Relaxed point defects in FeCo2B (Pnma)

Each is one defect in a periodic cell, named by the atoms that it adds and removes. Nearby atoms may have rearranged, and its site needn't be the most stable one. Unless it was free, the lattice is the bulk crystal's, which may come from another functional.

Cu in place of one Fe atom (B24Co48CuFe23, net moment 130.8 μB), relaxed in r2SCAN:
96
Lattice="-5.2559 -6.5226 -4.4399 -5.2559 6.5226 -4.4399 0 0 -13.3196" pbc="T T T"
Fe -7.985 -1.638 -19.429
Co -9.579 0.339 -19.286
Co -6.954 -3.604 -18.448
Co -6.934 0.342 -18.442
Co -6.934 2.922 -18.442
B -8.465 1.632 -18.128
B -7.3 -1.617 -17.405
Cu -5.114 -4.89 -17.204
Fe -5.15 1.632 -17.205
Co -8.826 -0.338 -17.071
Co -6.22 -2.903 -16.224
Co -6.194 -0.338 -16.224
Co -6.193 3.602 -16.224
Fe -7.778 1.632 -16.089
B -4.672 -1.642 -15.901
B -4.672 4.906 -15.9
B -5.84 -4.891 -15.232
B -5.841 1.632 -15.179
Fe -7.98 -1.635 -14.994
Fe -2.729 -1.621 -14.989
Co -4.323 -3.598 -14.847
Co -9.57 0.341 -14.847
Co -4.314 0.343 -14.849
Co -4.314 2.922 -14.849
Co -6.938 -3.606 -14.004
Co -6.942 0.343 -14.007
Co -1.698 0.345 -14.008
Co -6.942 2.922 -14.007
Fe -5.36 -1.631 -13.868
Fe -5.36 4.895 -13.867
B -8.466 1.632 -13.674
B -3.212 1.632 -13.661
B -7.295 -1.628 -12.962
B -2.043 -1.641 -12.965
Fe -5.147 -4.89 -12.777
Fe -5.148 1.632 -12.769
Co -3.57 -2.92 -12.632
Co -8.821 -0.344 -12.628
Co -3.573 -0.346 -12.631
Co -3.573 3.61 -12.631
Co -6.19 -2.919 -11.789
Co -0.963 -0.355 -11.785
Co -6.193 -0.34 -11.786
Co -6.193 3.604 -11.786
Fe -7.776 1.632 -11.645
Fe -2.521 1.632 -11.641
B -4.667 -1.63 -11.448
B -4.667 4.894 -11.448
B -5.838 -4.89 -10.745
B -5.836 1.632 -10.744
Fe -7.981 -1.633 -10.556
Fe -2.723 -1.624 -10.555
Co -4.314 -3.6 -10.407
Co -9.551 0.348 -10.411
Co -4.312 0.339 -10.409
Co -4.312 2.925 -10.409
Co -6.943 -3.603 -9.569
Co -6.941 0.347 -9.569
Co -1.682 0.348 -9.564
Co -6.942 2.917 -9.569
Fe -5.36 -1.627 -9.421
Fe -5.36 4.891 -9.421
B -8.482 1.632 -9.214
B -3.211 1.632 -9.241
B -7.294 -1.637 -8.518
B -2.039 -1.63 -8.522
Fe -5.147 -4.89 -8.337
Fe -5.149 1.632 -8.331
Co -3.565 -2.914 -8.188
Co -8.802 -0.362 -8.189
Co -3.562 -0.337 -8.188
Co -3.562 3.601 -8.188
Co -6.186 -2.92 -7.349
Co -6.195 -0.338 -7.347
Co -0.934 -0.339 -7.349
Co -6.195 3.603 -7.348
Fe -7.784 1.632 -7.213
Fe -2.52 1.632 -7.209
B -4.667 -1.63 -7.014
B -4.667 4.894 -7.014
B -5.838 -4.891 -6.319
B -5.847 1.632 -6.304
Fe -2.725 -1.626 -6.116
Co -4.295 -3.607 -5.971
Co -4.317 0.343 -5.969
Co -4.317 2.921 -5.969
Co -1.687 0.344 -5.129
Fe -5.357 -1.635 -4.988
Fe -5.357 4.899 -4.988
B -3.213 1.632 -4.791
B -2.039 -1.622 -4.078
Co -3.545 -2.897 -3.749
Co -3.569 -0.335 -3.749
Co -3.569 3.6 -3.749
Co -0.93 -0.338 -2.909
Fe -2.522 1.632 -2.764

Cu in place of one Co atom (B24Co47CuFe24, net moment 131.9 μB), relaxed in r2SCAN:
96
Lattice="-5.2559 -6.5226 -4.4399 -5.2559 6.5226 -4.4399 0 0 -13.3196" pbc="T T T"
Fe -7.985 -1.645 -19.439
Cu -9.533 0.379 -19.326
Co -6.945 -3.6 -18.446
Co -6.915 0.349 -18.437
Co -6.941 2.921 -18.45
B -8.456 1.645 -18.084
B -7.301 -1.623 -17.402
Fe -5.154 -4.897 -17.217
Fe -5.15 1.62 -17.212
Co -8.826 -0.348 -17.062
Co -6.195 -2.927 -16.227
Co -6.188 -0.352 -16.214
Co -6.201 3.598 -16.229
Fe -7.776 1.621 -16.075
B -4.668 -1.641 -15.892
B -4.67 4.873 -15.923
B -5.868 -4.874 -15.189
B -5.839 1.624 -15.18
Fe -7.993 -1.621 -15.005
Fe -2.731 -1.633 -14.988
Co -4.321 2.922 -14.852
Co -4.309 -3.618 -14.85
Co -9.581 0.344 -14.846
Co -4.313 0.337 -14.844
Co -6.958 -3.593 -14.008
Co -6.945 0.338 -14.007
Co -1.689 0.34 -14.008
Co -6.949 2.919 -14.013
Fe -5.358 -1.643 -13.866
Fe -5.371 4.886 -13.879
B -8.471 1.63 -13.676
B -3.213 1.633 -13.672
B -7.301 -1.628 -12.971
B -2.04 -1.617 -12.956
Fe -5.15 -4.884 -12.782
Fe -5.153 1.631 -12.777
Co -3.56 -2.921 -12.627
Co -8.823 -0.339 -12.627
Co -3.572 -0.339 -12.625
Co -3.57 3.602 -12.633
Co -6.197 -2.92 -11.792
Co -0.954 -0.352 -11.773
Co -6.195 -0.342 -11.793
Co -6.2 3.607 -11.797
Fe -7.783 1.632 -11.645
Fe -2.535 1.624 -11.639
B -4.67 -1.633 -11.456
B -4.675 4.894 -11.464
B -5.844 -4.894 -10.757
B -5.843 1.638 -10.753
Fe -7.984 -1.623 -10.548
Fe -2.736 -1.622 -10.549
Co -4.32 -3.603 -10.411
Co -9.578 0.341 -10.411
Co -4.325 0.346 -10.408
Co -4.324 2.926 -10.41
Co -6.941 -3.605 -9.574
Co -6.93 0.347 -9.573
Co -1.729 0.362 -9.55
Co -6.941 2.921 -9.568
Fe -5.358 -1.63 -9.425
Fe -5.361 4.896 -9.429
B -8.468 1.624 -9.247
B -3.232 1.642 -9.227
B -7.29 -1.64 -8.523
B -2.048 -1.625 -8.525
Fe -5.154 -4.895 -8.335
Fe -5.155 1.632 -8.326
Co -3.569 -2.922 -8.191
Co -8.8 -0.363 -8.213
Co -3.584 -0.346 -8.184
Co -3.572 3.61 -8.186
Co -0.939 -0.335 -7.359
Co -6.194 -2.925 -7.349
Co -6.195 -0.342 -7.343
Fe -7.74 1.641 -7.254
Co -6.191 3.61 -7.346
Fe -2.529 1.631 -7.208
B -4.672 -1.637 -7.008
B -4.665 4.899 -7.003
B -5.842 -4.891 -6.302
B -5.834 1.627 -6.293
Fe -2.73 -1.632 -6.115
Co -4.317 -3.603 -5.967
Co -4.31 0.341 -5.964
Co -4.312 2.921 -5.97
Co -1.689 0.339 -5.132
Fe -5.359 -1.63 -4.982
Fe -5.358 4.892 -4.976
B -3.21 1.631 -4.791
B -2.044 -1.633 -4.087
Co -3.571 -2.922 -3.754
Co -3.567 -0.346 -3.747
Co -3.558 3.587 -3.749
Co -0.94 -0.344 -2.91
Fe -2.522 1.623 -2.759

Cu in place of one B atom (B23Co48CuFe24, net moment 134.7 μB), relaxed in r2SCAN:
96
Lattice="-5.2559 -6.5226 -4.4399 -5.2559 6.5226 -4.4399 0 0 -13.3196" pbc="T T T"
Fe -8.004 -1.606 -19.438
Co -9.681 0.268 -19.338
Co -6.958 -3.608 -18.466
Co -6.711 0.179 -18.449
Co -6.711 3.082 -18.449
Cu -8.333 1.631 -18.129
B -7.288 -1.639 -17.423
Fe -5.168 -4.892 -17.214
Fe -5.146 1.631 -17.191
Co -8.824 -0.407 -17.061
Co -6.239 -2.916 -16.254
Co -6.205 -0.347 -16.194
Co -6.205 3.608 -16.194
B -4.687 -1.631 -15.913
Fe -7.823 1.631 -15.9
B -4.687 4.892 -15.913
B -5.875 -4.892 -15.181
B -5.837 1.631 -15.173
Fe -2.748 -1.655 -14.998
Fe -7.998 -1.617 -14.99
Co -4.425 -3.529 -14.898
Co -4.313 0.344 -14.852
Co -4.313 2.917 -14.852
Co -9.6 0.337 -14.839
Co -6.972 -3.592 -14.018
Co -6.944 0.339 -13.978
Co -1.702 0.347 -14.026
Co -6.944 2.922 -13.978
Fe -5.376 -1.614 -13.867
Fe -5.376 4.875 -13.867
B -8.483 1.631 -13.657
B -3.219 1.631 -13.678
B -7.306 -1.627 -12.963
B -2.032 -1.623 -12.983
Fe -5.222 -4.892 -12.805
Fe -5.151 1.631 -12.768
Co -3.568 -2.855 -12.621
Co -8.829 -0.338 -12.629
Co -3.574 -0.333 -12.637
Co -3.574 3.594 -12.637
Co -6.208 -2.916 -11.79
Co -6.198 -0.339 -11.779
Co -0.983 -0.345 -11.814
Co -6.198 3.6 -11.779
Fe -7.775 1.631 -11.645
Fe -2.539 1.631 -11.65
B -4.68 -1.626 -11.447
B -4.68 4.888 -11.447
B -5.855 -4.892 -10.751
B -5.839 1.631 -10.743
Fe -7.982 -1.619 -10.552
Fe -2.742 -1.644 -10.551
Co -4.344 -3.598 -10.399
Co -4.318 0.34 -10.41
Co -9.567 0.359 -10.425
Co -4.318 2.921 -10.41
Co -6.951 -3.6 -9.57
Co -6.94 0.349 -9.569
Co -1.716 0.331 -9.578
Co -6.94 2.912 -9.569
Fe -5.365 -1.625 -9.424
Fe -5.365 4.886 -9.424
B -8.475 1.631 -9.233
B -3.223 1.631 -9.233
B -7.297 -1.628 -8.52
B -2.05 -1.634 -8.523
Fe -5.164 -4.892 -8.336
Fe -5.144 1.631 -8.326
Co -3.573 -2.924 -8.189
Co -8.813 -0.325 -8.194
Co -3.571 -0.349 -8.189
Co -3.571 3.611 -8.189
Co -6.196 -2.921 -7.351
Co -6.167 -0.347 -7.374
Co -0.952 -0.345 -7.35
Co -6.167 3.608 -7.374
Fe -7.752 1.631 -7.243
Fe -2.531 1.631 -7.209
B -4.662 -1.639 -7.008
B -4.662 4.9 -7.008
B -5.848 -4.892 -6.317
B -5.83 1.631 -6.291
Fe -2.726 -1.642 -6.112
Co -4.311 -3.62 -5.985
Co -4.287 0.332 -5.977
Co -4.287 2.929 -5.977
Co -1.695 0.339 -5.13
Fe -5.319 -1.7 -4.974
Fe -5.319 4.961 -4.974
B -3.216 1.631 -4.797
B -2.041 -1.633 -4.08
Co -3.557 -2.936 -3.754
Co -3.569 -0.349 -3.755
Co -3.569 3.61 -3.755
Co -0.941 -0.34 -2.912
Fe -2.529 1.631 -2.777

Li in place of one Fe atom (B24Co48Fe23Li, net moment 130.7 μB), relaxed in r2SCAN:
96
Lattice="-5.2559 -6.5226 -4.4399 -5.2559 6.5226 -4.4399 0 0 -13.3196" pbc="T T T"
Fe -7.989 -1.623 -19.437
Co -9.583 0.343 -19.283
Co -6.964 -3.589 -18.468
Co -6.934 0.342 -18.44
Co -6.934 2.923 -18.441
B -8.465 1.632 -18.13
B -7.298 -1.629 -17.413
Li -5.188 -4.89 -17.256
Fe -5.147 1.632 -17.2
Co -8.82 -0.34 -17.069
Co -6.226 -2.927 -16.214
Co -6.187 -0.347 -16.227
Co -6.187 3.612 -16.227
Fe -7.773 1.632 -16.092
B -4.674 -1.673 -15.911
B -4.675 4.937 -15.91
B -5.841 -4.891 -15.189
B -5.838 1.632 -15.175
Fe -7.98 -1.637 -14.995
Fe -2.733 -1.635 -14.997
Co -4.313 0.341 -14.852
Co -4.313 2.923 -14.853
Co -4.328 -3.601 -14.843
Co -9.568 0.342 -14.846
Co -6.943 -3.602 -13.995
Co -6.943 0.341 -14.01
Co -1.707 0.331 -14.028
Co -6.943 2.923 -14.01
Fe -5.358 -1.628 -13.869
Fe -5.357 4.892 -13.868
B -8.465 1.632 -13.674
B -3.202 1.632 -13.66
B -7.294 -1.629 -12.961
B -2.041 -1.629 -12.973
Fe -5.145 -4.89 -12.772
Fe -5.145 1.632 -12.776
Co -3.564 -2.918 -12.629
Co -8.82 -0.343 -12.627
Co -3.569 -0.343 -12.63
Co -3.569 3.607 -12.63
Co -6.19 -2.919 -11.785
Co -6.19 -0.339 -11.79
Co -0.97 -0.331 -11.774
Co -6.19 3.603 -11.79
Fe -7.77 1.632 -11.648
Fe -2.51 1.632 -11.635
B -4.666 -1.629 -11.449
B -4.665 4.894 -11.449
B -5.838 -4.89 -10.741
B -5.83 1.632 -10.75
Fe -7.981 -1.633 -10.552
Fe -2.724 -1.622 -10.555
Co -4.312 -3.6 -10.407
Co -4.31 0.338 -10.406
Co -9.553 0.358 -10.415
Co -4.31 2.926 -10.406
Co -6.945 -3.602 -9.565
Co -6.932 0.346 -9.573
Co -1.687 0.343 -9.555
Co -6.932 2.918 -9.573
Fe -5.359 -1.628 -9.421
Fe -5.358 4.892 -9.421
B -8.469 1.632 -9.222
B -3.212 1.632 -9.236
B -7.296 -1.627 -8.516
B -2.038 -1.629 -8.521
Fe -5.147 -4.89 -8.336
Fe -5.148 1.632 -8.329
Co -3.565 -2.916 -8.187
Co -8.798 -0.333 -8.199
Co -3.564 -0.338 -8.182
Co -3.564 3.603 -8.182
Co -6.184 -2.916 -7.35
Co -6.191 -0.337 -7.345
Co -0.934 -0.339 -7.345
Co -6.191 3.601 -7.345
Fe -7.79 1.632 -7.211
Fe -2.522 1.632 -7.202
B -4.666 -1.628 -7.008
B -4.667 4.892 -7.008
B -5.841 -4.89 -6.315
B -5.845 1.632 -6.302
Fe -2.725 -1.625 -6.112
Co -4.297 -3.616 -5.975
Co -4.319 0.341 -5.961
Co -4.319 2.923 -5.961
Co -1.689 0.344 -5.125
Fe -5.354 -1.657 -4.98
Fe -5.354 4.921 -4.98
B -3.214 1.632 -4.789
B -2.04 -1.632 -4.076
Co -3.542 -2.925 -3.76
Co -3.57 -0.347 -3.747
Co -3.57 3.612 -3.747
Co -0.928 -0.342 -2.91
Fe -2.521 1.632 -2.767

Li in place of one Co atom (B24Co47Fe24Li, net moment 131.8 μB), relaxed in r2SCAN:
96
Lattice="-5.2559 -6.5226 -4.4399 -5.2559 6.5226 -4.4399 0 0 -13.3196" pbc="T T T"
Fe -7.996 -1.646 -19.44
Li -9.517 0.324 -19.331
Co -6.945 -3.6 -18.445
Co -6.916 0.358 -18.434
Co -6.94 2.927 -18.448
B -8.449 1.652 -18.073
B -7.302 -1.609 -17.41
Fe -5.154 -4.896 -17.199
Fe -5.148 1.623 -17.212
Co -8.826 -0.333 -17.08
Co -6.198 -2.92 -16.228
Co -6.188 -0.347 -16.214
Co -6.205 3.595 -16.228
Fe -7.779 1.619 -16.066
B -4.669 -1.639 -15.895
B -4.667 4.855 -15.928
B -5.88 -4.874 -15.195
B -5.84 1.62 -15.18
Fe -7.996 -1.617 -15.007
Fe -2.733 -1.634 -14.984
Co -4.321 2.915 -14.854
Co -4.322 -3.659 -14.848
Co -9.583 0.346 -14.848
Co -4.312 0.333 -14.845
Co -6.96 -3.588 -14.012
Co -6.944 0.336 -14.004
Co -1.685 0.339 -14.002
Co -6.949 2.918 -14.012
Fe -5.356 -1.647 -13.866
Fe -5.363 4.894 -13.895
B -8.471 1.628 -13.677
B -3.212 1.63 -13.677
B -7.301 -1.626 -12.97
B -2.038 -1.61 -12.947
Fe -5.15 -4.885 -12.812
Fe -5.153 1.634 -12.774
Co -3.56 -2.919 -12.63
Co -8.825 -0.339 -12.626
Co -3.575 -0.338 -12.625
Co -3.57 3.614 -12.637
Co -6.195 -2.922 -11.795
Co -6.195 -0.342 -11.79
Co -0.92 -0.347 -11.76
Co -6.201 3.61 -11.797
Fe -7.784 1.632 -11.643
Fe -2.538 1.627 -11.649
B -4.67 -1.634 -11.453
B -4.676 4.903 -11.47
B -5.842 -4.893 -10.769
B -5.845 1.636 -10.748
Fe -7.982 -1.623 -10.551
Fe -2.734 -1.62 -10.552
Co -4.321 -3.6 -10.408
Co -9.578 0.341 -10.405
Co -4.324 0.347 -10.409
Co -4.324 2.927 -10.415
Co -6.936 -3.604 -9.576
Co -6.938 0.348 -9.568
Co -1.728 0.363 -9.561
Co -6.946 2.92 -9.567
Fe -5.359 -1.626 -9.423
Fe -5.362 4.897 -9.432
B -8.475 1.621 -9.225
B -3.231 1.644 -9.229
B -7.295 -1.635 -8.521
B -2.042 -1.622 -8.534
Fe -5.152 -4.894 -8.333
Fe -5.157 1.632 -8.326
Co -3.566 -2.918 -8.19
Co -8.812 -0.363 -8.199
Co -3.582 -0.345 -8.185
Co -3.572 3.609 -8.188
Co -0.936 -0.329 -7.371
Co -6.193 -2.923 -7.348
Co -6.204 -0.34 -7.338
Co -6.192 3.609 -7.347
Fe -7.755 1.629 -7.225
Fe -2.529 1.633 -7.209
B -4.672 -1.633 -7.009
B -4.666 4.897 -7.001
B -5.84 -4.892 -6.299
B -5.835 1.631 -6.293
Fe -2.729 -1.63 -6.115
Co -4.315 -3.602 -5.964
Co -4.311 0.343 -5.967
Co -4.312 2.923 -5.969
Co -1.686 0.34 -5.135
Fe -5.359 -1.63 -4.984
Fe -5.357 4.896 -4.971
B -3.207 1.631 -4.792
B -2.044 -1.636 -4.086
Co -3.552 3.582 -3.751
Co -3.571 -2.928 -3.741
Co -3.567 -0.347 -3.75
Co -0.939 -0.344 -2.91
Fe -2.519 1.619 -2.758

Li in place of one B atom (B23Co48Fe24Li, net moment 134.9 μB), relaxed in r2SCAN:
96
Lattice="-5.2559 -6.5226 -4.4399 -5.2559 6.5226 -4.4399 0 0 -13.3196" pbc="T T T"
Fe -8.003 -1.62 -19.43
Co -9.615 0.291 -19.328
Co -6.948 -3.609 -18.453
Co -6.818 0.221 -18.455
Co -6.818 3.04 -18.455
Li -8.343 1.631 -18.159
B -7.296 -1.638 -17.41
Fe -5.153 -4.892 -17.199
Fe -5.186 1.631 -17.226
Co -8.826 -0.383 -17.056
Co -6.211 -2.916 -16.239
Co -6.208 -0.34 -16.213
Co -6.208 3.602 -16.213
Fe -7.814 1.631 -15.979
B -4.681 -1.613 -15.907
B -4.681 4.874 -15.907
B -5.844 1.631 -15.186
B -5.831 -4.892 -15.147
Fe -7.992 -1.626 -14.988
Fe -2.747 -1.642 -14.991
Co -4.359 -3.553 -14.888
Co -9.588 0.34 -14.846
Co -4.321 0.345 -14.848
Co -4.321 2.916 -14.848
Co -6.952 -3.596 -14.01
Co -6.944 0.339 -13.991
Co -1.692 0.348 -14.013
Co -6.944 2.922 -13.991
Fe -5.365 -1.624 -13.861
Fe -5.365 4.885 -13.861
B -8.476 1.631 -13.667
B -3.217 1.631 -13.675
B -7.301 -1.629 -12.963
B -2.04 -1.623 -12.971
Fe -5.155 -4.892 -12.793
Fe -5.154 1.631 -12.769
Co -3.57 -2.878 -12.616
Co -8.828 -0.338 -12.631
Co -3.57 -0.328 -12.631
Co -3.57 3.59 -12.631
Co -6.199 -2.918 -11.79
Co -6.198 -0.339 -11.782
Co -0.955 -0.346 -11.799
Co -6.198 3.6 -11.782
Fe -7.779 1.631 -11.645
Fe -2.515 1.631 -11.642
B -4.677 -1.622 -11.443
B -4.677 4.883 -11.443
B -5.849 -4.892 -10.753
B -5.84 1.631 -10.74
Fe -7.986 -1.627 -10.557
Fe -2.736 -1.635 -10.549
Co -4.332 -3.602 -10.406
Co -9.572 0.348 -10.418
Co -4.317 0.341 -10.407
Co -4.317 2.921 -10.407
Co -6.952 -3.603 -9.572
Co -6.945 0.345 -9.569
Co -1.696 0.334 -9.57
Co -6.945 2.916 -9.569
Fe -5.364 -1.629 -9.422
Fe -5.364 4.89 -9.422
B -8.477 1.631 -9.248
B -3.214 1.631 -9.234
B -7.303 -1.639 -8.527
B -2.045 -1.633 -8.523
Fe -5.161 -4.892 -8.336
Fe -5.142 1.631 -8.321
Co -3.572 -2.923 -8.191
Co -8.82 -0.341 -8.193
Co -3.567 -0.345 -8.189
Co -3.567 3.607 -8.189
Co -6.2 -2.924 -7.35
Co -6.183 -0.349 -7.37
Co -0.943 -0.343 -7.35
Co -6.183 3.61 -7.37
Fe -7.76 1.631 -7.248
Fe -2.526 1.631 -7.208
B -4.668 -1.638 -7.015
B -4.668 4.9 -7.015
B -5.845 -4.892 -6.312
B -5.861 1.631 -6.283
Fe -2.73 -1.634 -6.117
Co -4.316 -3.609 -5.978
Co -4.306 0.34 -5.98
Co -4.306 2.921 -5.98
Co -1.696 0.342 -5.132
Fe -5.339 -1.665 -4.981
Fe -5.339 4.926 -4.981
B -3.225 1.631 -4.787
B -2.047 -1.622 -4.087
Co -3.564 -2.92 -3.753
Co -3.575 -0.336 -3.755
Co -3.575 3.597 -3.755
Co -0.944 -0.338 -2.91
Fe -2.532 1.631 -2.765

Al in place of one Fe atom (AlB24Co48Fe23, net moment 129.8 μB), relaxed in r2SCAN:
96
Lattice="-5.2559 -6.5226 -4.4399 -5.2559 6.5226 -4.4399 0 0 -13.3196" pbc="T T T"
Fe -7.986 -1.62 -19.435
Co -9.569 0.338 -19.27
Co -6.958 -3.593 -18.47
Co -6.936 0.342 -18.442
Co -6.936 2.922 -18.442
B -8.462 1.632 -18.12
B -7.292 -1.641 -17.409
Al -5.189 -4.89 -17.24
Fe -5.146 1.632 -17.203
Co -8.814 -0.343 -17.063
Co -6.203 -2.921 -16.217
Co -6.187 -0.346 -16.229
Co -6.187 3.61 -16.229
Fe -7.77 1.632 -16.088
B -4.669 -1.652 -15.893
B -4.669 4.917 -15.893
B -5.834 1.632 -15.179
B -5.844 -4.891 -15.116
Fe -7.98 -1.636 -14.991
Fe -2.73 -1.638 -14.994
Co -4.313 -3.597 -14.83
Co -9.567 0.343 -14.848
Co -4.311 0.341 -14.848
Co -4.311 2.923 -14.849
Co -6.949 -3.596 -13.988
Co -6.94 0.342 -14.01
Co -1.702 0.335 -14.03
Co -6.94 2.922 -14.01
Fe -5.358 -1.625 -13.861
Fe -5.358 4.889 -13.861
B -8.463 1.632 -13.679
B -3.205 1.632 -13.672
B -7.296 -1.631 -12.958
B -2.035 -1.617 -12.969
Fe -5.142 -4.89 -12.769
Fe -5.144 1.632 -12.774
Co -3.557 -2.915 -12.624
Co -8.821 -0.341 -12.633
Co -3.568 -0.342 -12.628
Co -3.568 3.606 -12.628
Co -6.19 -2.918 -11.783
Co -6.189 -0.34 -11.792
Co -0.946 -0.337 -11.778
Co -6.189 3.604 -11.792
Fe -7.772 1.632 -11.651
Fe -2.505 1.632 -11.641
B -4.665 -1.63 -11.448
B -4.665 4.894 -11.448
B -5.838 -4.89 -10.743
B -5.834 1.632 -10.747
Fe -7.986 -1.631 -10.555
Fe -2.723 -1.622 -10.552
Co -4.311 -3.601 -10.408
Co -9.568 0.349 -10.427
Co -4.31 0.341 -10.408
Co -4.31 2.923 -10.407
Co -6.947 -3.602 -9.569
Co -6.932 0.34 -9.575
Co -6.932 2.924 -9.574
Co -1.693 0.338 -9.548
Fe -5.358 -1.628 -9.425
Fe -5.358 4.892 -9.425
B -8.451 1.632 -9.251
B -3.213 1.632 -9.233
B -7.298 -1.623 -8.526
B -2.04 -1.627 -8.519
Fe -5.147 -4.89 -8.34
Fe -5.149 1.632 -8.329
Co -3.565 -2.917 -8.193
Co -8.816 -0.337 -8.196
Co -3.571 -0.341 -8.181
Co -3.571 3.605 -8.18
Co -6.195 -2.915 -7.358
Co -6.195 -0.339 -7.346
Co -0.935 -0.34 -7.343
Co -6.195 3.603 -7.346
Fe -7.776 1.632 -7.213
Fe -2.521 1.632 -7.205
B -4.671 -1.633 -7.014
B -4.671 4.897 -7.014
B -5.857 -4.89 -6.332
B -5.841 1.632 -6.299
Fe -2.73 -1.628 -6.115
Co -4.312 -3.608 -5.987
Co -4.319 0.342 -5.964
Co -4.319 2.922 -5.964
Co -1.691 0.343 -5.129
Fe -5.357 -1.643 -4.99
Fe -5.357 4.907 -4.99
B -3.215 1.632 -4.796
B -2.042 -1.635 -4.086
Co -3.559 -2.922 -3.756
Co -3.57 -0.35 -3.749
Co -3.57 3.615 -3.749
Co -0.939 -0.344 -2.919
Fe -2.531 1.632 -2.773

Al in place of one Co atom (AlB24Co47Fe24, net moment 130.7 μB), relaxed in r2SCAN:
96
Lattice="-5.2559 -6.5226 -4.4399 -5.2559 6.5226 -4.4399 0 0 -13.3196" pbc="T T T"
Fe -7.977 -1.686 -19.423
Al -9.506 0.341 -19.339
Co -6.933 2.939 -18.461
Co -6.936 -3.614 -18.439
Co -6.926 0.363 -18.449
B -8.436 1.7 -18.01
B -7.298 -1.61 -17.399
Fe -5.141 -4.888 -17.215
Fe -5.151 1.627 -17.219
Co -8.835 -0.336 -17.092
Co -6.2 -2.915 -16.229
Co -6.195 -0.34 -16.223
Co -6.211 3.593 -16.223
Fe -7.779 1.616 -16.035
B -4.675 -1.633 -15.898
B -4.662 4.83 -15.927
B -5.921 -4.819 -15.224
B -5.834 1.613 -15.184
Fe -7.993 -1.615 -15.004
Fe -2.732 -1.631 -14.993
Co -9.578 0.343 -14.85
Co -4.317 2.902 -14.854
Co -4.313 -3.662 -14.849
Co -4.313 0.326 -14.846
Co -6.962 -3.58 -14.002
Co -6.937 0.335 -13.998
Co -1.679 0.336 -14.001
Co -6.946 2.911 -14.007
Fe -5.353 -1.644 -13.862
Fe -5.385 4.861 -13.888
B -8.469 1.624 -13.674
B -3.211 1.619 -13.683
B -7.299 -1.622 -12.966
B -2.037 -1.617 -12.956
Fe -5.156 -4.86 -12.764
Fe -5.147 1.633 -12.77
Co -3.555 -2.917 -12.62
Co -8.822 -0.336 -12.626
Co -3.572 -0.341 -12.625
Co -3.567 3.615 -12.638
Co -6.197 -2.91 -11.783
Co -0.919 -0.355 -11.772
Co -6.191 -0.34 -11.787
Co -6.197 3.608 -11.794
Fe -2.555 1.628 -11.653
Fe -7.78 1.632 -11.642
B -4.664 -1.629 -11.451
B -4.673 4.902 -11.47
B -5.841 -4.893 -10.748
B -5.842 1.637 -10.745
Fe -7.98 -1.619 -10.55
Fe -2.731 -1.618 -10.545
Co -4.318 -3.599 -10.403
Co -9.576 0.342 -10.404
Co -4.32 0.349 -10.407
Co -4.322 2.929 -10.411
Co -6.934 -3.603 -9.573
Co -6.931 0.347 -9.566
Co -1.712 0.368 -9.558
Co -6.939 2.925 -9.566
Fe -5.354 -1.625 -9.421
Fe -5.357 4.9 -9.432
B -8.464 1.621 -9.25
B -3.227 1.645 -9.226
B -7.291 -1.642 -8.523
B -2.045 -1.623 -8.524
Fe -5.149 -4.896 -8.335
Fe -5.149 1.636 -8.321
Co -3.564 -2.919 -8.188
Co -8.808 -0.367 -8.191
Co -3.575 -0.342 -8.186
Co -3.573 3.614 -8.184
Co -0.937 -0.332 -7.363
Co -6.18 3.622 -7.35
Co -6.187 -2.927 -7.348
Co -6.202 -0.348 -7.34
Fe -7.708 1.666 -7.28
Fe -2.523 1.634 -7.207
B -4.668 -1.634 -7.01
B -4.66 4.908 -6.998
B -5.835 -4.895 -6.303
B -5.832 1.633 -6.288
Fe -2.727 -1.628 -6.116
Co -4.313 -3.6 -5.964
Co -4.31 0.344 -5.968
Co -4.307 2.923 -5.971
Co -1.687 0.341 -5.133
Fe -5.362 -1.625 -4.987
Fe -5.352 4.892 -4.973
B -3.206 1.632 -4.792
B -2.04 -1.628 -4.088
Co -3.569 -0.343 -3.752
Co -3.549 3.58 -3.752
Co -3.57 -2.916 -3.747
Co -0.936 -0.34 -2.911
Fe -2.518 1.619 -2.759
